Relaxed structures: P63/mmc Tl(0001) on P21/c ZrO2(110)

10 cells of Tl(0001) on 3 of ZrO2(110), with [1-210] along [1-10]; the film is strained by +4.8% and +4.6% in the plane and −5.0% along its normal. The learned potential PET-MAD placed the film on the substrate, for up to three pairs of terminations. DFT then relaxed up to 6 Å on each side of the interface, with the rest of the substrate held and the rest of the film rigid, and the same atoms of each slab alone.

The interface (O120Tl50Zr60), relaxed in r2SCAN+rVV10:
230
Lattice="-0.8306 7.2795 0 -15.9546 0 0 0 0 43.2" pbc="T T F"
O -13.174 4.173 6.713
O -7.856 4.173 6.713
O -2.538 4.173 6.713
O -15.693 4.269 6.768
O -10.375 4.269 6.768
O -5.057 4.269 6.768
O -12.872 7.166 6.843
O -7.554 7.166 6.843
O -2.236 7.166 6.843
O -14.65 0.494 7.049
O -9.332 0.494 7.049
O -4.014 0.494 7.049
Zr -14.52 2.585 7.086
Zr -9.202 2.585 7.086
Zr -3.884 2.585 7.086
Zr -14.417 5.926 7.213
Zr -9.099 5.926 7.213
Zr -3.781 5.926 7.213
O -16.197 2.266 8.207
O -10.879 2.266 8.207
O -5.561 2.266 8.207
Zr -11.851 4.085 8.34
Zr -6.532 4.085 8.34
Zr -1.214 4.085 8.34
Zr -11.016 0.221 8.494
Zr -5.697 0.221 8.494
Zr -0.379 0.221 8.494
O -13.52 2.708 8.737
O -8.201 2.708 8.737
O -2.883 2.708 8.737
O -15.898 5.817 8.803
O -10.58 5.817 8.803
O -5.261 5.817 8.803
O -13.26 5.721 8.919
O -7.942 5.721 8.919
O -2.624 5.721 8.919
O -14.869 0.74 10.348
O -12.216 0.65 10.267
O -9.55 0.74 10.348
O -6.898 0.65 10.267
O -4.232 0.74 10.348
O -1.58 0.65 10.267
O -11.858 3.644 10.438
O -6.539 3.644 10.438
O -1.221 3.644 10.438
Zr -14.511 6.253 10.578
Zr -9.193 6.253 10.578
Zr -3.875 6.253 10.578
Zr -13.584 2.401 10.782
Zr -8.265 2.401 10.782
Zr -2.947 2.401 10.782
O -14.517 4.216 11.022
O -9.199 4.216 11.022
O -3.881 4.216 11.022
O -16.26 5.966 11.751
O -10.942 5.966 11.751
O -5.623 5.966 11.751
Zr -10.996 0.512 12.059
Zr -5.677 0.512 12.059
Zr -0.359 0.512 12.059
Zr -16.259 3.964 12.252
Zr -10.941 3.964 12.252
Zr -5.623 3.964 12.252
O -13.601 6.591 12.358
O -8.283 6.591 12.358
O -2.964 6.591 12.358
O -15.027 2.185 12.467
O -12.368 2.24 12.52
O -9.709 2.185 12.467
O -7.05 2.24 12.52
O -4.391 2.185 12.467
O -1.732 2.24 12.52
O -12.227 4.419 13.913
O -6.909 4.419 13.913
O -1.591 4.419 13.913
O -14.886 4.474 13.966
O -9.568 4.474 13.966
O -4.25 4.474 13.966
O -10.995 0.068 14.075
O -5.677 0.068 14.075
O -0.358 0.068 14.075
Zr -13.655 2.695 14.181
Zr -8.336 2.695 14.181
Zr -3.018 2.695 14.181
Zr -13.6 6.147 14.374
Zr -8.282 6.147 14.374
Zr -2.963 6.147 14.374
O -13.654 0.693 14.682
O -8.335 0.693 14.682
O -3.017 0.693 14.682
O -15.429 2.43 15.389
O -10.111 2.43 15.389
O -4.793 2.43 15.389
Zr -16.314 4.255 15.698
Zr -10.996 4.255 15.698
Zr -5.677 4.255 15.698
Zr -15.428 0.428 15.89
Zr -10.11 0.428 15.89
Zr -4.792 0.428 15.89
O -12.77 3.055 15.997
O -7.452 3.055 15.997
O -2.134 3.055 15.997
O -15.027 5.928 16.105
O -9.709 5.928 16.105
O -4.391 5.928 16.105
O -12.368 5.983 16.158
O -7.05 5.983 16.158
O -1.732 5.983 16.158
O -14.056 0.938 17.605
O -11.397 0.883 17.551
O -8.738 0.938 17.605
O -6.079 0.883 17.551
O -3.419 0.938 17.605
O -0.76 0.883 17.551
O -16.313 3.811 17.713
O -10.995 3.811 17.713
O -5.677 3.811 17.713
Zr -13.655 6.438 17.819
Zr -8.336 6.438 17.819
Zr -3.018 6.438 17.819
Zr -12.769 2.611 18.012
Zr -7.451 2.611 18.012
Zr -2.133 2.611 18.012
O -13.654 4.436 18.321
O -8.335 4.436 18.321
O -3.017 4.436 18.321
O -15.407 6.183 19.054
O -10.084 6.183 19.056
O -4.771 6.18 19.056
Zr -15.496 0.72 19.31
Zr -10.176 0.72 19.308
Zr -4.858 0.717 19.313
Zr -15.409 4.152 19.496
Zr -10.088 4.15 19.494
Zr -4.772 4.151 19.502
O -12.742 6.764 19.632
O -7.427 6.763 19.638
O -2.118 6.767 19.637
O -14.207 2.381 19.73
O -8.883 2.38 19.736
O -3.568 2.38 19.739
O -11.542 2.459 19.796
O -6.225 2.459 19.802
O -0.912 2.462 19.802
O -11.359 4.662 21.134
O -0.723 4.662 21.148
O -14.03 4.607 21.233
O -8.714 4.601 21.246
O -6.039 4.651 21.16
O -15.57 0.411 21.349
O -3.4 4.602 21.252
O -10.244 0.424 21.354
O -4.922 0.401 21.359
Zr -12.769 2.899 21.531
Zr -7.451 2.898 21.537
Zr -2.143 2.897 21.538
Zr -12.743 6.328 21.702
Zr -7.419 6.323 21.708
Zr -2.116 6.328 21.706
O -12.885 0.864 21.878
O -7.56 0.861 21.907
O -2.243 0.868 21.911
O -14.462 2.648 22.917
O -3.822 2.637 22.945
Zr -15.475 4.47 22.852
Zr -10.181 4.464 22.852
Zr -4.85 4.458 22.889
Zr -14.545 0.547 23.032
Zr -9.239 0.541 23.042
O -9.129 2.64 22.95
Zr -3.92 0.533 23.059
O -11.759 3.233 23.208
O -6.462 3.245 23.243
O -1.132 3.263 23.228
O -14.203 6.117 23.272
O -8.882 6.105 23.302
O -3.566 6.112 23.301
O -11.427 6.193 23.33
O -6.128 6.199 23.365
O -0.796 6.214 23.351
Tl -7.399 2.389 25.522
Tl -1.312 2.848 25.703
Tl -7.678 5.941 25.669
Tl -1.774 6.464 25.747
Tl -11.17 3.472 25.881
Tl -13.887 1.566 26.017
Tl -14.237 5.133 25.984
Tl -11.55 7.19 25.981
Tl -4.197 0.939 26.216
Tl -4.528 4.385 26.188
Tl -8.338 0.26 28.407
Tl -8.777 3.895 28.395
Tl -15.102 3.154 28.531
Tl -15.493 6.798 28.513
Tl -1.978 0.941 28.551
Tl -11.744 1.734 28.602
Tl -5.558 2.462 28.588
Tl -2.391 4.564 28.558
Tl -12.136 5.35 28.589
Tl -5.855 6.113 28.582
Tl -10.546 0.001 31.087
Tl -4.247 0.729 31.087
Tl -13.903 1.457 31.087
Tl -7.604 2.185 31.087
Tl -1.306 2.913 31.087
Tl -10.961 3.641 31.087
Tl -4.663 4.369 31.087
Tl -14.318 5.096 31.087
Tl -8.02 5.824 31.087
Tl -1.721 6.552 31.087
Tl -8.445 0.247 33.681
Tl -2.147 0.975 33.681
Tl -11.803 1.703 33.681
Tl -5.504 2.431 33.681
Tl -15.16 3.159 33.681
Tl -8.861 3.887 33.681
Tl -2.562 4.615 33.681
Tl -12.218 5.343 33.681
Tl -5.919 6.071 33.681
Tl -15.575 6.799 33.681
Tl -10.545 0.002 36.357
Tl -4.247 0.731 36.357
Tl -13.902 1.458 36.357
Tl -7.604 2.186 36.357
Tl -1.305 2.914 36.357
Tl -10.961 3.642 36.357
Tl -4.662 4.37 36.357
Tl -14.318 5.098 36.357
Tl -8.019 5.826 36.357
Tl -1.72 6.554 36.357

The strained slab of P63/mmc Tl(0001) alone (Tl50), relaxed in r2SCAN+rVV10:
50
Lattice="-0.8306 7.2795 0 -15.9546 0 0 0 0 24" pbc="T T F"
Tl -4.173 0.62 6.886
Tl -13.829 1.348 6.886
Tl -7.53 2.076 6.886
Tl -1.232 2.804 6.886
Tl -10.887 3.532 6.886
Tl -4.589 4.26 6.886
Tl -14.245 4.988 6.886
Tl -7.946 5.716 6.886
Tl -1.647 6.444 6.886
Tl -11.303 7.172 6.886
Tl -8.301 0.151 9.478
Tl -2.002 0.879 9.478
Tl -11.658 1.607 9.478
Tl -5.359 2.335 9.478
Tl -15.015 3.063 9.478
Tl -8.716 3.791 9.478
Tl -2.417 4.519 9.478
Tl -12.073 5.247 9.478
Tl -5.774 5.975 9.478
Tl -15.43 6.702 9.478
Tl -4.173 0.631 12
Tl -13.829 1.359 12
Tl -7.53 2.087 12
Tl -1.231 2.815 12
Tl -10.887 3.543 12
Tl -4.588 4.271 12
Tl -14.244 4.999 12
Tl -7.945 5.727 12
Tl -1.646 6.455 12
Tl -11.302 7.183 12
Tl -8.371 0.15 14.594
Tl -2.072 0.878 14.594
Tl -11.728 1.606 14.594
Tl -5.429 2.333 14.594
Tl -15.085 3.062 14.594
Tl -8.787 3.789 14.594
Tl -2.488 4.517 14.594
Tl -12.144 5.245 14.594
Tl -5.845 5.973 14.594
Tl -15.501 6.701 14.594
Tl -4.172 0.633 17.271
Tl -13.828 1.361 17.271
Tl -7.529 2.089 17.271
Tl -1.23 2.817 17.271
Tl -10.886 3.544 17.271
Tl -4.588 4.272 17.271
Tl -14.243 5 17.271
Tl -7.945 5.728 17.271
Tl -1.646 6.456 17.271
Tl -11.302 7.184 17.271
